Relaxed structures: I4/mmm In(110) on Pm-3m TmMg(100)

5 cells of In(110) on 4 of TmMg(100), with [1-13] along [010]; the film is strained by +1.1% and +0.1% in the plane and −0.9% along its normal. The learned potential PET-MAD placed the film on the substrate, for up to three pairs of terminations. DFT then relaxed up to 6 Å on each side of the interface, with the rest of the substrate held and the rest of the film rigid, and the same atoms of each slab alone.

The interface (In25Mg16Tm16), relaxed in r2SCAN+rVV10:
57
Lattice="7.4722 0 0 0 7.4722 0 0 0 38.4" pbc="T T F"
Mg 1.868 1.868 6.68
Mg 5.604 1.868 6.68
Mg 1.868 5.605 6.68
Mg 5.604 5.605 6.68
Tm 3.734 0 8.676
Tm 7.47 0 8.676
Tm 3.734 3.737 8.676
Tm 7.47 3.737 8.676
Mg 1.87 1.868 10.624
Mg 5.606 1.868 10.624
Mg 1.87 5.604 10.624
Mg 5.606 5.604 10.624
Tm 0 0 12.535
Tm 3.736 0 12.535
Tm 0 3.736 12.535
Tm 3.736 3.736 12.535
Mg 1.868 1.868 14.403
Mg 5.604 1.868 14.403
Mg 1.868 5.604 14.403
Mg 5.604 5.604 14.403
Tm 3.745 0.007 16.187
Tm 0.004 3.73 16.272
Tm 3.729 3.724 16.288
Tm 7.465 7.469 16.281
Mg 1.977 5.75 18.117
Mg 5.491 5.716 18.143
Mg 1.959 1.709 18.153
Mg 5.508 1.741 18.179
Tm 0.038 3.763 19.636
Tm 3.688 3.734 19.959
Tm 7.461 7.418 20.08
Tm 3.741 7.44 20.408
In 1.632 2.083 21.631
In 5.83 2.151 21.561
In 1.676 5.32 21.743
In 5.811 5.255 21.655
In 5.484 0.017 23.626
In 3.453 2.129 24.021
In 3.5 5.361 24.296
In 0.6 1.368 24.639
In 0.48 5.853 24.618
In 6.075 3.535 24.738
In 2.018 1.232 27.449
In 5.007 2.726 27.449
In 0.523 4.221 27.449
In 3.512 5.715 27.449
In 6.501 7.21 27.449
In 4.261 0.479 29.762
In 7.25 1.974 29.762
In 2.766 3.468 29.762
In 5.755 4.963 29.762
In 1.272 6.457 29.762
In 2.019 1.231 32.076
In 5.008 2.725 32.076
In 0.525 4.22 32.076
In 3.514 5.714 32.076
In 6.503 7.208 32.076

The strained slab of I4/mmm In(110) alone (In25), relaxed in r2SCAN+rVV10:
25
Lattice="7.4722 0 0 0 7.4722 0 0 0 22.4" pbc="T T F"
In 1.961 0.646 6.415
In 4.945 2.14 6.413
In 0.471 3.634 6.412
In 3.456 5.128 6.421
In 6.447 6.623 6.411
In 7.186 1.393 8.817
In 2.705 2.885 8.825
In 5.698 4.38 8.816
In 1.21 5.876 8.821
In 4.202 7.37 8.82
In 1.953 0.648 11.207
In 4.942 2.143 11.207
In 0.458 3.637 11.207
In 3.447 5.131 11.207
In 6.436 6.626 11.207
In 7.184 1.39 13.521
In 2.701 2.884 13.521
In 5.69 4.379 13.521
In 1.207 5.873 13.521
In 4.196 7.368 13.521
In 1.954 0.647 15.834
In 4.943 2.141 15.834
In 0.46 3.636 15.834
In 3.449 5.13 15.834
In 6.437 6.625 15.834

The interface (In25Mg16Tm16), relaxed in r2SCAN+rVV10:
57
Lattice="7.4722 0 0 0 7.4722 0 0 0 38.4" pbc="T T F"
Tm 3.733 0.002 6.911
Tm 7.469 0.002 6.911
Tm 3.733 3.739 6.911
Tm 7.469 3.739 6.911
Mg 1.867 1.872 8.791
Mg 5.603 1.872 8.791
Mg 1.867 5.608 8.791
Mg 5.603 5.608 8.791
Tm 3.73 0.002 10.725
Tm 7.466 0.002 10.725
Tm 3.73 3.738 10.725
Tm 7.466 3.738 10.725
Mg 1.868 1.868 12.667
Mg 5.604 1.868 12.667
Mg 1.868 5.604 12.667
Mg 5.604 5.604 12.667
Tm 0 0 14.535
Tm 3.736 0 14.535
Tm 0 3.736 14.535
Tm 3.736 3.736 14.535
Mg 1.842 1.895 16.372
Mg 5.619 1.851 16.361
Mg 1.88 5.586 16.37
Mg 5.579 5.625 16.375
Tm 3.699 0.046 18.161
Tm 3.757 3.712 18.171
Tm 7.427 3.763 18.17
Tm 0.019 7.449 18.16
Mg 5.701 1.743 20.116
Mg 1.952 5.526 20.089
Mg 5.478 5.742 20.141
Mg 1.74 1.976 20.159
In 3.857 3.624 21.589
In 7.351 3.885 21.606
In 3.583 0.103 21.659
In 0.094 7.351 21.667
In 1.768 2.006 23.499
In 5.339 5.678 23.533
In 6.593 0.79 24.646
In 0.377 4.479 24.738
In 2.611 6.761 24.708
In 4.339 3.026 24.8
In 3.586 1.135 27.345
In 6.575 2.629 27.345
In 2.092 4.124 27.345
In 5.081 5.618 27.345
In 0.597 7.112 27.345
In 5.829 0.382 29.658
In 1.346 1.877 29.658
In 4.335 3.371 29.658
In 7.323 4.865 29.658
In 2.84 6.36 29.658
In 3.588 1.133 31.972
In 6.576 2.628 31.972
In 2.093 4.122 31.972
In 5.082 5.617 31.972
In 0.599 7.111 31.972
